Relaxed structures from a DFT study of interstitial H in amorphous In-Ga-Zn oxide (In:Ga:Zn = 10:1:1)

They can include metastable forms and reference structures, such as a clean host or a free molecule. Learned potentials proposed many of the starting structures, and made any amorphous part.

A periodic cell (Ga6HIn60O105Zn6, charge +1), relaxed in r2SCAN:
178
Lattice="13.2396 0 0 0 13.2396 0 0 0 13.2396" pbc="T T T"
O 9.771 10.317 0.004
O 4.974 7.803 0.448
In 6.084 9.637 0.357
Zn 9.198 12.208 0.409
In 8.451 3.446 0.461
O 9.426 1.605 0.588
O 1.105 3.494 0.555
In 0.8 7.916 0.554
In 2.154 11.395 0.628
O 7.081 11.66 0.666
O 11.412 12.585 0.664
O 6.087 1.013 0.816
In 5.95 5.924 1.033
O 3.49 2.724 1.054
O 7.966 6.074 1.07
O 2.466 6.689 1.081
O 1.606 0.338 1.171
O 6.49 3.748 1.347
In 11.105 5.538 1.273
In 9.594 8.546 1.297
O 3.952 12.194 1.314
O 2.271 9.402 1.466
O 0.244 11.063 1.513
In 3.082 4.742 1.599
O 12.054 1.754 1.72
H 7.8 10.295 1.66
O 7.726 9.32 1.813
In 12.963 13.062 2.09
O 9.6 4.019 2.192
O 5.123 9.932 2.297
In 7.107 13.224 2.326
In 0.148 3.28 2.381
In 3.748 8.078 2.364
O 9.113 12.613 2.447
In 3.037 1.328 2.497
O 13.226 7.852 2.545
O 10.722 9.774 2.538
In 9.948 1.841 2.583
O 10.232 6.954 2.639
O 4.684 5.878 2.721
O 12.204 4.832 3.005
Ga 4.362 11.547 3.03
Ga 6.438 3.041 3.091
O 7.816 1.81 3.243
O 1.779 4.729 3.228
In 1 9.748 3.181
In 8.681 5.601 3.288
O 4.846 2.279 3.547
Zn 6.529 9.073 3.502
O 1.354 2.084 3.628
In 9.522 10.973 3.667
In 11.532 8.273 3.803
O 2.86 10.711 3.932
O 5.894 12.396 3.866
O 3.419 13.158 3.861
In 0.858 6.485 3.993
O 7.564 7.225 3.998
O 2.244 8.057 4.08
O 0.199 12.775 4.093
O 4.924 8.174 4.223
O 6.956 4.431 4.263
O 10.867 1.559 4.366
O 7.835 10.079 4.541
In 5.647 6.227 4.66
O 12.843 9.81 4.691
In 5.028 0.858 5.048
In 1.86 3.634 5.078
O 12.251 6.728 5.09
In 12.838 1.238 5.175
In 11.584 4.725 5.174
O 9.529 4.875 5.169
In 2.03 12.304 5.204
O 10.425 11.778 5.314
In 3.474 9.235 5.401
O 13.012 3.281 5.549
O 10.317 8.807 5.46
In 9.796 0.462 5.734
In 8.368 8.12 5.801
O 1.407 5.542 5.881
O 7.805 13.158 5.912
In 8.009 3.667 6.018
O 4.408 5.132 6.014
In 7.027 11.284 6.08
O 3.093 2.516 6.241
O 5.161 10.327 6.275
In 11.538 10.367 6.306
O 6.214 2.273 6.394
O 6.518 7.137 6.457
O 3.828 13.158 6.454
O 0.952 0.288 6.624
O 2.425 10.728 6.652
O 11.583 0.661 6.942
O 9.12 2.137 6.922
Zn 11.544 7.421 6.852
In 2.938 6.214 7.027
O 3.708 8.061 7.165
O 7.696 9.635 7.241
In 4.704 3.46 7.253
O 11.525 5.434 7.442
O 12.637 8.989 7.482
O 9.584 7.414 7.611
In 5.688 8.753 7.674
In 7.356 0.91 7.76
In 2.549 1.071 7.816
Zn 1.202 9.886 7.826
In 4.197 11.573 7.771
O 7.796 4.655 7.923
Zn 6.483 6.062 8.041
O 6.336 12.27 8.08
Ga 12.917 13.182 8.092
O 10.55 10.694 8.35
In 10.628 1.954 8.509
In 9.647 5.501 8.53
In 13.119 4.821 8.593
O 0.129 11.424 8.665
O 12.654 2.837 8.781
O 1.883 5.572 8.789
In 9.009 9.124 8.787
O 3.574 2.583 8.875
O 5.079 4.914 8.868
O 6.989 7.76 9.091
O 8.962 0.518 9.171
O 4.896 10.084 9.231
O 3.587 12.947 9.219
O 1.007 0.685 9.287
O 6.535 1.989 9.38
O 2.034 9.248 9.435
In 12.125 9.665 9.518
O 11.704 0.419 9.585
O 9.85 3.566 9.579
O 12.885 7.735 9.943
In 6.385 11.336 10.036
In 10.216 12.151 9.98
In 4.645 1.196 10.233
In 6.572 3.933 10.195
In 3.171 4.228 10.193
In 1.656 7.367 10.221
O 8.356 10.736 10.181
Ga 13.197 1.922 10.364
O 10.319 8.792 10.449
O 12.438 5.137 10.604
O 9.949 6.027 10.56
In 0.688 12.22 10.65
In 6.161 7.542 10.934
O 4.176 7.596 10.905
In 8.034 1.075 11.019
O 1.496 3 11.027
Ga 10.795 4.215 11.043
In 3.403 9.748 10.951
O 12.034 11.2 11.066
O 6.27 13.128 11.107
O 4.779 3.243 11.174
O 6.921 5.64 11.345
O 2.252 5.674 11.463
In 11.61 7.264 11.502
O 11.838 2.708 11.591
Zn 8.997 9.61 11.667
O 2.144 11.295 11.796
O 9.587 13.114 11.822
O 0.225 0.674 11.893
O 7.435 2.847 11.923
O 5.143 10.627 11.949
O 2.152 8.261 12.136
O 3.85 0.898 12.188
In 0.513 4.588 12.156
O 7.508 8.431 12.243
In 8.661 6.279 12.258
Ga 3.461 6.862 12.6
O 10.016 4.533 12.749
O 12.52 8.822 12.748
In 11.297 1.128 12.832
In 1.946 1.694 12.779
In 5.288 12.637 12.972
In 5.245 2.698 13.133
O 4.374 5.184 13.137
O 10.253 7.231 13.134
O 12.738 6.08 13.229
In 11.886 10.686 13.196

A periodic cell (Ga6HIn60O105Zn6, charge +1), relaxed in HSE06:
178
Lattice="13.2396 0 0 0 13.2396 0 0 0 13.2396" pbc="T T T"
O 9.786 10.304 0.003
In 6.069 9.639 0.354
Zn 9.188 12.179 0.394
In 8.437 3.44 0.456
O 1.069 3.459 0.522
O 4.975 7.81 0.502
O 9.428 1.616 0.612
In 0.802 7.917 0.569
In 2.138 11.389 0.609
O 7.052 11.643 0.631
O 11.437 12.59 0.645
O 6.066 0.994 0.791
O 7.953 6.039 1.048
O 3.476 2.761 1.091
In 5.949 5.928 1.057
O 2.474 6.701 1.101
O 1.615 0.354 1.176
O 6.48 3.728 1.345
In 11.093 5.531 1.258
In 9.596 8.548 1.3
O 3.936 12.15 1.273
O 2.258 9.412 1.469
O 0.248 11.079 1.514
In 3.119 4.776 1.648
H 7.797 10.287 1.64
O 12.052 1.749 1.728
O 7.727 9.32 1.804
In 12.974 13.073 2.081
O 9.566 4.02 2.184
O 5.128 9.941 2.303
In 7.111 13.226 2.283
In 0.151 3.28 2.354
In 3.751 8.119 2.364
O 9.076 12.551 2.414
In 3.018 1.36 2.517
In 9.954 1.893 2.593
O 10.233 6.942 2.624
O 0.003 7.857 2.558
O 10.685 9.75 2.573
O 4.71 5.853 2.749
O 12.157 4.777 2.963
Ga 4.354 11.558 3
Ga 6.448 3.042 3.098
O 7.816 1.796 3.214
O 1.753 4.752 3.217
In 1 9.764 3.183
In 8.69 5.597 3.295
Zn 6.536 9.082 3.506
O 1.355 2.119 3.62
O 4.863 2.274 3.568
In 9.498 10.972 3.668
In 11.536 8.258 3.795
O 5.894 12.413 3.806
O 3.427 13.166 3.835
O 2.862 10.729 3.934
In 0.903 6.526 4.003
O 7.583 7.208 4.018
O 2.26 8.098 4.075
O 0.224 12.807 4.081
O 4.929 8.171 4.211
O 10.852 1.479 4.348
O 6.976 4.421 4.274
O 7.841 10.068 4.57
In 5.665 6.237 4.677
O 12.826 9.81 4.671
In 5.084 0.819 5.013
In 1.814 3.649 5.075
In 11.598 4.737 5.129
O 9.557 4.835 5.137
O 12.28 6.715 5.062
In 12.821 1.23 5.179
In 2.05 12.33 5.198
O 10.383 11.738 5.337
In 3.497 9.259 5.394
O 12.983 3.276 5.522
O 10.338 8.743 5.481
In 9.792 0.436 5.748
In 8.371 8.114 5.822
O 1.451 5.569 5.853
O 7.8 13.145 5.925
In 8.033 3.667 6.022
O 4.46 5.159 6.065
In 7.068 11.266 6.13
O 3.012 2.604 6.316
O 5.183 10.344 6.28
In 11.529 10.337 6.289
O 6.21 2.264 6.403
O 3.841 13.206 6.429
O 6.521 7.165 6.459
O 0.956 0.29 6.619
O 2.447 10.753 6.647
Zn 11.553 7.419 6.842
O 11.586 0.652 6.933
O 9.12 2.116 6.919
In 2.952 6.211 7.036
O 3.716 8.059 7.131
In 4.703 3.451 7.251
O 7.707 9.624 7.262
O 11.55 5.46 7.453
O 12.638 9.006 7.485
O 9.575 7.42 7.639
In 5.675 8.76 7.677
In 4.217 11.611 7.746
In 7.35 0.92 7.765
In 2.542 1.093 7.813
Zn 1.23 9.907 7.844
O 7.847 4.688 7.868
Zn 6.499 6.052 8.031
O 6.35 12.276 8.086
Ga 12.923 13.179 8.09
O 10.546 10.697 8.362
In 10.628 1.948 8.511
In 9.672 5.512 8.539
In 13.111 4.806 8.613
O 0.139 11.424 8.68
O 12.654 2.829 8.778
O 1.872 5.572 8.78
In 9.018 9.131 8.796
O 3.591 2.579 8.893
O 5.106 4.884 8.878
O 6.946 7.763 9.084
O 8.953 0.528 9.18
O 4.888 10.114 9.212
O 3.597 12.978 9.18
O 1.001 0.686 9.282
O 6.529 1.987 9.395
O 2.071 9.196 9.423
O 9.895 3.588 9.55
In 12.11 9.673 9.51
O 11.693 0.402 9.562
O 12.88 7.768 9.989
In 6.378 11.33 10.031
In 10.206 12.159 9.981
In 4.633 1.195 10.241
In 6.532 3.914 10.236
In 3.16 4.208 10.192
In 1.636 7.358 10.238
O 8.342 10.733 10.183
Ga 13.194 1.924 10.366
O 10.313 8.798 10.453
O 12.46 5.118 10.616
O 9.975 6.024 10.575
In 0.673 12.226 10.65
In 6.176 7.527 10.931
In 3.4 9.737 10.944
In 8.009 1.058 11.016
O 1.486 3.007 11.026
Ga 10.808 4.211 11.043
O 4.203 7.628 10.966
O 12.031 11.196 11.06
O 6.247 13.117 11.097
O 4.76 3.241 11.212
O 6.955 5.639 11.307
O 2.273 5.672 11.448
In 11.601 7.288 11.526
O 11.8 2.665 11.569
Zn 8.981 9.602 11.673
O 2.118 11.274 11.781
O 9.564 13.114 11.821
O 0.234 0.672 11.879
O 7.452 2.835 11.916
O 5.124 10.616 11.942
O 2.136 8.24 12.142
O 3.83 0.905 12.19
In 0.541 4.612 12.162
O 7.488 8.43 12.246
In 8.669 6.255 12.257
Ga 3.466 6.872 12.621
In 11.271 1.135 12.849
In 1.927 1.689 12.776
O 10.016 4.521 12.752
O 12.504 8.822 12.801
In 5.269 12.623 12.956
O 10.231 7.233 13.135
In 5.211 2.682 13.163
O 4.377 5.211 13.164
O 12.731 6.082 13.225
In 11.889 10.698 13.179

A periodic cell (Ga6HIn60O105Zn6, charge +1), relaxed in r2SCAN:
178
Lattice="13.2396 0 0 0 13.2396 0 0 0 13.2396" pbc="T T T"
O 12.738 6.079 0.027
In 11.846 10.65 0.003
Zn 9.083 12.135 0.345
In 8.461 3.324 0.406
O 5.012 7.832 0.436
In 6.268 9.738 0.468
O 9.495 1.586 0.56
O 1.05 3.463 0.57
In 0.809 7.925 0.576
In 2.171 11.408 0.639
O 7.049 11.811 0.576
O 6.07 1.111 0.744
O 11.398 12.56 0.692
O 7.897 6.365 0.919
O 3.462 2.755 1.056
In 5.893 5.961 1.058
O 2.495 6.712 1.106
O 1.597 0.33 1.155
O 6.539 3.846 1.317
H 8.396 5.609 1.337
In 11.069 5.583 1.282
In 9.452 8.517 1.299
O 3.949 12.287 1.335
O 2.274 9.424 1.472
O 0.253 11.046 1.517
In 3.053 4.755 1.645
O 12.044 1.685 1.742
O 7.707 9.295 1.917
O 9.317 4.426 2.01
In 12.984 13.028 2.093
In 7.027 0.025 2.265
In 3.777 8.149 2.341
O 5.084 9.986 2.294
In 0.091 3.253 2.396
O 9.064 12.631 2.411
In 3.054 1.313 2.46
In 9.969 1.43 2.549
O 10.702 9.76 2.48
O 0.01 7.851 2.56
O 10.209 6.976 2.69
O 4.689 5.828 2.762
O 12.019 4.694 3.018
Ga 4.361 11.583 3.039
O 7.871 1.838 3.101
Ga 6.504 3.091 3.064
O 1.69 4.754 3.227
In 1.009 9.768 3.195
O 4.925 2.274 3.492
Zn 6.551 9.059 3.455
In 9.351 10.883 3.525
O 1.374 2.09 3.597
In 8.85 5.605 3.65
In 11.527 8.298 3.771
O 5.891 12.438 3.845
O 2.866 10.734 3.943
O 3.409 13.192 3.877
In 0.902 6.54 4.047
O 7.591 7.162 4.103
O 2.276 8.093 4.084
O 0.216 12.753 4.101
O 4.956 8.171 4.196
O 7.017 4.398 4.337
O 10.842 1.495 4.374
O 7.792 10.033 4.621
In 5.66 6.223 4.689
O 12.834 9.804 4.685
In 4.999 0.899 5.05
In 1.879 3.617 5.06
O 12.265 6.719 5.057
In 12.825 1.197 5.178
In 11.681 4.706 5.242
O 10.315 11.692 5.2
In 2.045 12.305 5.225
O 9.61 4.782 5.405
In 3.507 9.244 5.401
O 10.332 8.731 5.483
O 13.053 3.222 5.575
In 9.784 0.372 5.747
O 1.422 5.519 5.896
In 8.336 8.162 5.853
O 7.77 13.154 5.915
O 4.387 5.112 5.987
In 7.976 3.597 6.109
In 7.015 11.278 6.124
O 3.138 2.477 6.188
O 5.154 10.319 6.309
In 11.488 10.37 6.261
O 6.202 2.259 6.415
O 6.479 7.146 6.508
O 3.837 13.143 6.46
O 0.951 0.28 6.635
O 2.427 10.722 6.662
Zn 11.535 7.446 6.821
O 11.576 0.578 6.932
O 9.122 2.07 6.936
In 2.956 6.199 7.049
O 3.686 8.062 7.17
In 4.694 3.462 7.257
O 7.673 9.641 7.303
O 11.582 5.472 7.445
O 12.627 9.012 7.463
O 9.55 7.401 7.619
In 5.659 8.751 7.725
In 7.337 0.869 7.776
In 2.545 1.067 7.812
Zn 1.203 9.871 7.83
In 4.183 11.569 7.796
O 7.759 4.636 7.994
Zn 6.483 6.089 8.102
O 6.327 12.241 8.108
Ga 12.923 13.153 8.104
O 10.541 10.688 8.333
In 10.631 1.922 8.5
In 9.668 5.477 8.471
In 13.132 4.832 8.636
O 0.142 11.41 8.69
O 12.655 2.839 8.766
O 5.038 4.929 8.85
O 1.893 5.582 8.81
In 9.005 9.105 8.811
O 3.533 2.603 8.861
O 8.953 0.496 9.174
O 6.962 7.774 9.15
O 3.574 12.963 9.218
O 1.001 0.677 9.297
O 6.506 1.994 9.348
O 4.872 10.086 9.265
O 9.876 3.569 9.525
O 2.037 9.275 9.464
In 12.13 9.662 9.507
O 11.697 0.405 9.58
O 12.9 7.727 9.938
In 10.213 12.13 9.977
In 6.378 11.309 10.077
In 4.625 1.222 10.221
In 6.588 3.942 10.15
In 3.163 4.252 10.194
In 1.675 7.388 10.236
O 8.362 10.742 10.181
Ga 13.196 1.925 10.351
O 10.342 8.783 10.444
O 10.008 6.039 10.484
O 12.445 5.126 10.637
In 0.688 12.198 10.667
O 4.15 7.571 10.897
In 8.014 1.044 11.003
O 1.481 3.009 11.03
Ga 10.791 4.194 11.018
In 6.132 7.581 11.01
In 3.42 9.755 10.993
O 4.783 3.271 11.146
O 12.025 11.188 11.083
O 6.233 13.139 11.072
O 6.907 5.647 11.322
O 2.239 5.682 11.49
In 11.642 7.265 11.519
O 11.812 2.675 11.564
Zn 9.025 9.61 11.647
O 2.177 11.319 11.811
O 9.575 13.092 11.814
O 0.206 0.662 11.89
O 7.444 2.836 11.866
O 5.19 10.603 11.991
In 8.698 6.313 12.098
O 3.807 0.928 12.163
In 0.512 4.591 12.185
O 2.161 8.275 12.162
O 7.567 8.427 12.224
Ga 3.457 6.87 12.613
O 9.937 4.527 12.67
O 12.547 8.822 12.739
In 11.329 1.05 12.776
In 1.917 1.7 12.776
In 5.243 12.69 12.937
In 5.209 2.804 13.125
O 10.249 7.219 13.14
O 4.354 5.167 13.155
O 9.747 10.303 13.233

A periodic cell (Ga6HIn60O105Zn6, charge +1), relaxed in HSE06:
178
Lattice="13.2396 0 0 0 13.2396 0 0 0 13.2396" pbc="T T T"
O 12.738 6.083 0.025
Zn 9.064 12.106 0.334
In 8.464 3.32 0.4
O 0.96 3.388 0.52
O 4.994 7.841 0.509
In 6.237 9.732 0.46
O 9.505 1.596 0.572
In 0.809 7.923 0.591
In 2.149 11.41 0.619
O 7.031 11.806 0.57
O 6.025 1.097 0.735
O 11.418 12.561 0.676
O 7.889 6.326 0.879
O 3.432 2.805 1.081
In 5.904 5.98 1.095
O 2.509 6.725 1.145
O 1.605 0.34 1.157
O 6.541 3.828 1.307
H 8.396 5.588 1.317
In 11.06 5.587 1.273
In 9.441 8.517 1.311
O 3.927 12.249 1.295
O 2.252 9.444 1.47
O 0.251 11.064 1.522
In 3.12 4.798 1.722
O 12.032 1.663 1.772
O 7.649 9.198 1.865
O 9.293 4.46 1.984
In 12.998 13.038 2.089
In 7.025 0.028 2.232
In 3.766 8.221 2.339
O 5.084 10.015 2.306
In 0.081 3.249 2.37
O 9.052 12.61 2.407
In 3.029 1.352 2.469
O 10.652 9.746 2.517
In 9.963 1.389 2.552
O 0.018 7.866 2.57
O 10.214 6.972 2.685
O 4.757 5.744 2.807
O 11.999 4.667 2.982
Ga 4.345 11.609 3.015
O 7.867 1.827 3.063
Ga 6.513 3.098 3.065
O 1.676 4.773 3.215
In 1 9.788 3.197
O 4.934 2.284 3.505
Zn 6.553 9.075 3.451
O 1.373 2.127 3.582
In 8.859 5.598 3.645
In 9.375 10.912 3.569
In 11.526 8.289 3.767
O 5.884 12.468 3.801
O 3.41 13.21 3.849
O 2.861 10.755 3.946
In 0.93 6.569 4.041
O 7.615 7.142 4.133
O 2.277 8.134 4.079
O 0.24 12.787 4.096
O 4.95 8.16 4.169
O 7.045 4.38 4.349
O 10.824 1.43 4.373
O 7.804 10.044 4.612
In 5.679 6.232 4.71
O 12.811 9.812 4.665
In 5.04 0.879 5.016
O 12.289 6.712 5.037
In 1.837 3.629 5.054
In 12.803 1.19 5.188
In 11.691 4.718 5.204
In 2.062 12.332 5.221
O 10.315 11.681 5.252
O 9.64 4.747 5.363
In 3.521 9.265 5.39
O 13.027 3.22 5.543
O 10.344 8.705 5.492
In 9.786 0.363 5.783
O 1.461 5.544 5.862
In 8.346 8.156 5.863
O 7.779 13.137 5.934
O 4.439 5.143 6.048
In 8.001 3.596 6.111
In 7.047 11.264 6.149
O 3.067 2.553 6.251
O 5.172 10.333 6.302
In 11.492 10.338 6.263
O 6.198 2.252 6.421
O 3.844 13.186 6.432
O 6.48 7.176 6.504
O 0.954 0.283 6.636
O 2.448 10.745 6.659
Zn 11.558 7.438 6.819
O 11.583 0.587 6.936
O 9.117 2.058 6.949
In 2.959 6.202 7.051
O 3.694 8.062 7.132
In 4.693 3.454 7.258
O 7.689 9.635 7.3
O 11.604 5.487 7.453
O 12.636 9.02 7.473
O 9.552 7.411 7.634
In 5.649 8.762 7.715
In 7.329 0.876 7.782
In 2.537 1.088 7.81
In 4.205 11.606 7.768
O 7.808 4.665 7.94
Zn 1.239 9.889 7.855
Zn 6.494 6.074 8.076
O 6.338 12.245 8.107
Ga 12.928 13.152 8.107
O 10.541 10.687 8.345
In 10.631 1.921 8.515
In 9.69 5.495 8.482
In 13.124 4.813 8.654
O 0.149 11.407 8.704
O 12.661 2.827 8.761
O 1.883 5.579 8.802
In 9.013 9.116 8.809
O 3.548 2.599 8.879
O 5.069 4.895 8.866
O 6.93 7.78 9.119
O 8.94 0.503 9.185
O 4.868 10.112 9.245
O 3.587 12.993 9.177
O 0.996 0.674 9.298
O 6.495 1.986 9.362
O 9.919 3.595 9.499
O 2.079 9.215 9.457
In 12.117 9.664 9.504
O 11.682 0.382 9.559
O 12.899 7.755 9.988
In 10.2 12.133 9.975
In 6.372 11.307 10.069
In 4.613 1.219 10.233
In 6.557 3.915 10.184
In 3.158 4.231 10.193
O 8.347 10.736 10.179
In 1.658 7.371 10.262
Ga 13.196 1.928 10.353
O 10.335 8.788 10.442
O 10.04 6.043 10.497
O 12.47 5.101 10.649
In 0.666 12.2 10.669
In 7.994 1.025 11.006
O 1.474 3.013 11.026
Ga 10.806 4.19 11.018
In 6.153 7.547 10.973
O 4.181 7.606 10.967
In 3.422 9.741 10.989
O 12.018 11.181 11.077
O 6.215 13.126 11.07
O 4.769 3.266 11.186
O 6.954 5.64 11.257
O 11.768 2.625 11.527
O 2.268 5.674 11.482
In 11.634 7.291 11.546
Zn 9.008 9.594 11.649
O 2.146 11.291 11.795
O 9.554 13.082 11.812
O 0.202 0.655 11.88
O 7.471 2.819 11.859
O 5.173 10.601 11.989
In 8.712 6.298 12.091
O 3.778 0.924 12.159
In 0.543 4.612 12.193
O 2.147 8.246 12.175
O 7.551 8.405 12.196
Ga 3.469 6.879 12.647
O 9.944 4.519 12.665
In 11.312 1.047 12.78
In 1.892 1.69 12.766
O 12.535 8.826 12.787
In 5.222 12.683 12.928
O 10.235 7.221 13.149
In 5.178 2.806 13.162
O 4.371 5.2 13.193
O 9.751 10.286 13.234
In 11.841 10.661 13.225

A periodic cell (Ga6HIn60O105Zn6, charge +1), relaxed in r2SCAN:
178
Lattice="13.2396 0 0 0 13.2396 0 0 0 13.2396" pbc="T T T"
O 9.71 10.28 0.027
O 4.989 7.894 0.294
In 8.431 3.642 0.441
O 9.359 1.724 0.467
O 0.926 3.384 0.489
In 0.838 7.944 0.541
In 6.217 9.741 0.476
Zn 9.154 12.127 0.467
O 7.974 5.793 0.63
In 2.143 11.432 0.626
O 7.058 11.733 0.667
O 11.385 12.569 0.705
O 6.059 1.04 0.804
O 3.404 2.795 1.017
In 6.044 6.13 1.035
O 2.527 6.723 1.074
O 1.571 0.337 1.157
In 11.091 5.576 1.21
In 9.391 8.501 1.289
O 3.945 12.239 1.342
O 6.442 3.789 1.394
O 2.298 9.439 1.446
O 0.238 11.063 1.52
In 3.221 4.819 1.641
O 11.998 1.742 1.716
O 7.403 8.551 1.707
In 12.938 13.057 2.104
O 9.602 4.038 2.197
O 5.108 9.974 2.344
In 7.051 13.237 2.348
In 3.015 1.336 2.441
In 0.13 3.285 2.372
In 3.795 8.151 2.351
O 9.098 12.698 2.43
In 9.898 1.836 2.523
O 0.036 7.854 2.529
O 10.641 9.717 2.469
O 10.194 6.922 2.623
O 4.766 5.997 2.698
O 12.204 4.848 2.981
Ga 6.435 3.042 3.088
Ga 4.347 11.585 3.069
O 1.83 4.739 3.189
In 1.031 9.76 3.161
O 7.802 1.801 3.251
Zn 6.588 8.993 3.417
O 4.801 2.319 3.477
In 8.813 5.521 3.462
O 1.357 2.104 3.607
In 9.558 11.025 3.583
In 11.55 8.264 3.721
O 5.876 12.423 3.948
O 3.378 13.192 3.852
In 0.93 6.496 3.99
O 2.31 8.074 4.035
O 2.862 10.724 3.952
O 7.651 7.105 4.149
O 0.186 12.798 4.101
O 10.846 1.616 4.338
O 6.996 4.411 4.266
O 5.016 8.168 4.286
O 7.869 10.085 4.422
O 12.85 9.817 4.632
In 5.671 6.19 4.675
O 12.308 6.744 5.048
In 4.841 1.006 5.09
In 1.966 3.631 5.05
In 12.825 1.273 5.164
In 11.679 4.729 5.179
O 10.498 11.82 5.207
In 2.003 12.292 5.212
O 9.619 4.757 5.263
O 10.396 8.822 5.414
In 3.492 9.217 5.407
O 13.109 3.3 5.568
In 9.81 0.483 5.71
In 8.439 8.245 5.741
O 1.562 5.55 5.851
In 6.938 11.323 5.898
In 7.991 3.605 6.021
O 4.504 5.03 6.016
O 7.897 13.089 6.032
O 3.233 2.451 6.166
In 11.567 10.412 6.245
O 6.242 2.23 6.301
O 5.136 10.345 6.283
O 3.746 13.117 6.451
O 0.918 0.292 6.62
O 6.603 7.025 6.562
O 2.412 10.691 6.646
H 7.22 6.28 6.792
Zn 11.576 7.47 6.798
O 11.565 0.704 6.917
O 9.08 2.11 6.983
In 3.09 6.12 7.097
O 3.823 8.003 7.138
O 7.662 9.678 7.137
In 4.817 3.382 7.37
O 11.573 5.508 7.407
O 12.625 9.035 7.455
O 9.565 7.489 7.557
O 7.748 4.925 7.705
In 5.694 8.822 7.702
In 7.334 0.895 7.82
In 2.494 1.073 7.805
Zn 1.183 9.896 7.835
In 4.162 11.587 7.79
O 6.264 12.312 8.107
Ga 12.864 13.188 8.079
O 10.519 10.746 8.297
In 9.662 5.555 8.43
In 10.577 1.978 8.546
In 13.119 4.836 8.592
Zn 6.475 6.12 8.662
In 8.98 9.199 8.732
O 0.107 11.435 8.661
O 12.616 2.856 8.752
O 1.864 5.614 8.793
O 3.413 2.626 8.859
O 4.907 4.967 8.893
O 6.178 2.204 9.056
O 6.953 7.972 9.158
O 3.515 12.969 9.222
O 0.937 0.693 9.287
O 4.874 10.142 9.26
O 8.83 0.654 9.38
O 2.06 9.276 9.419
O 11.618 0.392 9.525
O 9.82 3.671 9.489
In 12.092 9.7 9.49
O 12.894 7.774 9.929
In 10.151 12.174 9.966
O 8.336 10.795 10.149
In 6.364 11.426 10.053
In 4.539 1.228 10.232
In 3.105 4.26 10.177
In 1.668 7.401 10.208
Ga 13.163 1.952 10.347
In 6.454 3.863 10.284
O 10.309 8.829 10.389
O 10.061 6.091 10.45
O 12.48 5.122 10.607
In 0.645 12.221 10.654
O 7.014 5.779 10.808
O 4.149 7.58 10.81
O 1.444 3.021 11.014
Ga 10.815 4.232 10.976
In 3.401 9.789 10.961
O 6.251 0.022 11.1
In 6.101 7.75 11.052
O 11.992 11.21 11.069
O 4.674 3.229 11.222
In 8.107 1.041 11.375
O 11.697 2.61 11.448
O 2.264 5.701 11.487
In 11.647 7.314 11.513
Zn 9.045 9.67 11.615
O 2.142 11.329 11.792
O 0.167 0.675 11.885
O 7.368 2.887 11.93
O 9.62 12.995 11.907
In 8.706 6.369 12.007
O 5.213 10.634 11.96
O 2.184 8.291 12.123
O 3.771 0.87 12.187
In 0.536 4.638 12.176
O 7.65 8.398 12.164
Ga 3.492 6.888 12.578
O 10.102 4.568 12.677
O 12.577 8.87 12.714
In 11.296 1.123 12.849
In 1.883 1.696 12.753
In 5.241 12.671 12.959
O 4.487 5.251 13.142
O 10.251 7.266 13.112
In 5.217 2.765 13.196
O 12.775 6.145 13.223
In 11.836 10.672 13.221
